Relaxed structures: I4/mcm Ni2B(101) on Fm-3m Al(111)

3 cells of Ni2B(101) on 7 of Al(111), with [010] along [1-21]; the film is strained by +1.5% and −1.0% in the plane and +0.0% along its normal. The learned potential PET-MAD placed the film on the substrate, for up to three pairs of terminations. DFT then relaxed up to 6 Å on each side of the interface, with the rest of the substrate held and the rest of the film rigid, and the same atoms of each slab alone.

The interface (42 Al, 21 B and 42 Ni atoms), relaxed in r2SCAN+rVV10:
105
Lattice="0 4.8717 0 -9.8444 -2.4359 0 0 0 38.4" pbc="T T F"
Al -8.44 -1.633 7.607
Al -7.034 0.803 7.607
Al -4.221 0.803 7.607
Al -1.408 0.803 7.607
Al -5.627 3.239 7.607
Al -2.814 3.239 7.607
Al -0.002 3.239 7.607
Al -9.843 -0.816 9.926
Al -7.03 -0.816 9.926
Al -4.217 -0.816 9.926
Al -8.437 1.62 9.926
Al -5.624 1.62 9.926
Al -2.811 1.62 9.926
Al -1.405 4.056 9.926
Al -8.438 0 12.222
Al -5.625 0 12.222
Al -2.813 0 12.222
Al 0 0 12.222
Al -7.032 2.436 12.222
Al -4.219 2.436 12.222
Al -1.406 2.436 12.222
Al -8.438 -1.624 14.519
Al -7.032 0.812 14.519
Al -4.219 0.812 14.519
Al -1.406 0.812 14.519
Al -5.625 3.248 14.519
Al -2.813 3.248 14.519
Al 0 3.248 14.519
Al -7.035 -0.838 16.833
Al -2.804 1.625 16.803
Al -5.643 1.65 16.829
Al -9.836 -0.837 16.853
Al -4.155 -0.786 16.871
Al -8.425 1.642 16.863
Al -1.39 4.079 16.854
Al -5.689 -0.027 18.973
Al -1.403 2.472 19.011
Al -8.41 -0.118 19.056
Al -4.174 2.259 19.052
Al -0.166 -0.002 19.241
Al -6.892 2.314 19.592
Al -3.127 -0.277 19.695
Ni -5.208 -1.288 20.845
Ni -1.901 1.236 20.905
Ni -8.6 1.267 20.908
Ni -4.704 1.161 21.091
Ni -8.023 -1.184 21.234
B -6.653 0.348 21.207
Ni -1.363 3.684 21.169
B -3.307 2.753 21.262
B -0.058 0.391 21.429
Ni -3.341 -0.435 22.423
Ni -6.622 2.011 22.402
Ni -0.082 2.061 22.511
B -7.935 0.367 22.697
B -4.66 2.765 22.707
B -1.384 0.359 22.764
Ni -5.993 -0.459 22.967
Ni -2.727 1.971 23.023
Ni -9.274 1.976 23.089
Ni -7.981 -1.228 24.057
Ni -4.733 1.18 24.052
Ni -1.457 3.621 24.068
B -2.787 0.35 24.32
B -6.049 2.796 24.299
B -9.348 0.348 24.365
Ni -7.378 1.199 24.568
Ni -0.84 1.179 24.607
Ni -4.115 3.62 24.569
Ni -6.103 -0.455 25.659
Ni -9.385 1.981 25.659
Ni -2.822 1.981 25.659
B -4.16 0.373 25.92
B -7.442 2.808 25.92
B -0.879 2.808 25.92
Ni -8.783 -0.454 26.182
Ni -2.22 -0.454 26.182
Ni -5.501 1.981 26.182
Ni -7.495 1.192 27.262
Ni -0.932 1.192 27.262
Ni -4.214 3.628 27.262
B -8.835 -2.078 27.517
B -5.553 0.358 27.517
B -2.272 2.794 27.517
Ni -6.891 -1.246 27.759
Ni -3.61 1.19 27.759
Ni -0.328 3.626 27.759
Ni -8.882 -0.443 28.802
Ni -2.319 -0.443 28.802
Ni -5.601 1.993 28.802
B -6.952 0.361 29.139
B -0.389 0.361 29.139
B -3.67 2.797 29.139
Ni -4.997 -0.437 29.402
Ni -8.278 1.998 29.402
Ni -1.715 1.998 29.402
Ni -6.997 -1.19 30.47
Ni -3.715 1.246 30.47
Ni -0.434 3.682 30.47
B -8.328 0.355 30.625
B -1.765 0.355 30.625
B -5.046 2.791 30.625
Ni -9.692 -1.23 30.863
Ni -6.41 1.206 30.863
Ni -3.129 3.642 30.863

The strained slab of I4/mcm Ni2B(101) alone (21 B and 42 Ni atoms), relaxed in r2SCAN+rVV10:
63
Lattice="0 4.8717 0 -9.8444 -2.4359 0 0 0 23.04" pbc="T T F"
Ni -5.203 -1.261 6.564
Ni -8.484 1.174 6.564
Ni -1.921 1.175 6.564
B -6.563 0.335 6.819
B 0 0.336 6.819
B -3.281 2.772 6.819
Ni -7.886 -1.22 6.968
Ni -4.604 1.217 6.968
Ni -1.323 3.652 6.968
Ni -3.321 -0.458 8.038
Ni -6.602 1.978 8.039
Ni -0.039 1.978 8.039
B -7.933 0.341 8.296
B -1.37 0.341 8.296
B -4.651 2.777 8.296
Ni -5.988 -0.467 8.618
Ni -9.27 1.969 8.618
Ni -2.707 1.969 8.618
Ni -7.984 -1.26 9.671
Ni -4.703 1.176 9.671
Ni -1.421 3.612 9.671
B -9.327 0.338 9.928
B -2.764 0.338 9.928
B -6.045 2.774 9.928
Ni -7.382 1.169 10.166
Ni -0.819 1.169 10.166
Ni -4.1 3.605 10.166
Ni -6.095 -0.473 11.259
Ni -9.376 1.963 11.259
Ni -2.813 1.963 11.259
B -4.152 0.355 11.52
B -7.433 2.791 11.52
B -0.87 2.791 11.52
Ni -8.774 -0.472 11.783
Ni -2.211 -0.472 11.783
Ni -5.492 1.963 11.783
Ni -7.486 1.175 12.863
Ni -0.924 1.175 12.863
Ni -4.205 3.61 12.863
B -8.826 -2.096 13.118
B -5.545 0.34 13.118
B -2.263 2.776 13.118
Ni -6.883 -1.264 13.359
Ni -3.601 1.172 13.359
Ni -0.32 3.608 13.359
Ni -8.874 -0.461 14.402
Ni -2.311 -0.461 14.402
Ni -5.592 1.975 14.402
B -6.943 0.343 14.739
B -0.38 0.343 14.739
B -3.662 2.779 14.739
Ni -4.988 -0.455 15.002
Ni -8.27 1.981 15.002
Ni -1.707 1.98 15.002
Ni -6.988 -1.208 16.071
Ni -3.707 1.228 16.071
Ni -0.425 3.664 16.071
B -8.319 0.337 16.225
B -1.756 0.337 16.225
B -5.038 2.773 16.225
Ni -9.683 -1.248 16.463
Ni -6.402 1.188 16.463
Ni -3.12 3.624 16.463
